Relaxed structures from a DFT study of a free-standing (101) film of 2 cation layers cut from tetragonal (P42/nmc) Hf0.5Zr0.5O2; indexed on a 3.6 × 3.6 × 5.2 Å cell, Hf and Zr in alternate planes, bare

They can include metastable forms, forms that only their symmetry keeps from distorting, and reference structures, such as a clean host or a free molecule. Many lattices were held, and may come from another functional. Learned potentials proposed many of the starting structures, and made any amorphous part.

A film (4 Hf, 16 O and 4 Zr atoms), relaxed in r2SCAN+rVV10:
24
Lattice="7.1594 0 0 3.5797 6.2971 0 0 0 18.5" pbc="T T F"
O 3.583 0.271 7.007
O 7.162 0.271 7.006
O 5.373 3.694 7.112
O 8.952 3.694 7.112
Hf 3.583 4.611 7.785
Hf 7.162 4.611 7.784
Zr 1.793 1.364 7.878
Zr 5.373 1.364 7.878
O 3.583 2.38 8.478
O 7.162 2.379 8.478
O 5.372 5.744 8.67
O 8.952 5.744 8.67
O 3.583 4.459 9.843
O 7.163 4.459 9.842
O 1.793 1.568 9.99
O 5.372 1.568 9.99
Hf 3.583 2.533 10.587
Hf 7.162 2.533 10.587
Zr 5.373 5.587 10.737
Zr 8.953 5.587 10.738
O 3.583 0.284 11.377
O 7.163 0.284 11.377
O 5.373 3.613 11.493
O 8.952 3.613 11.494
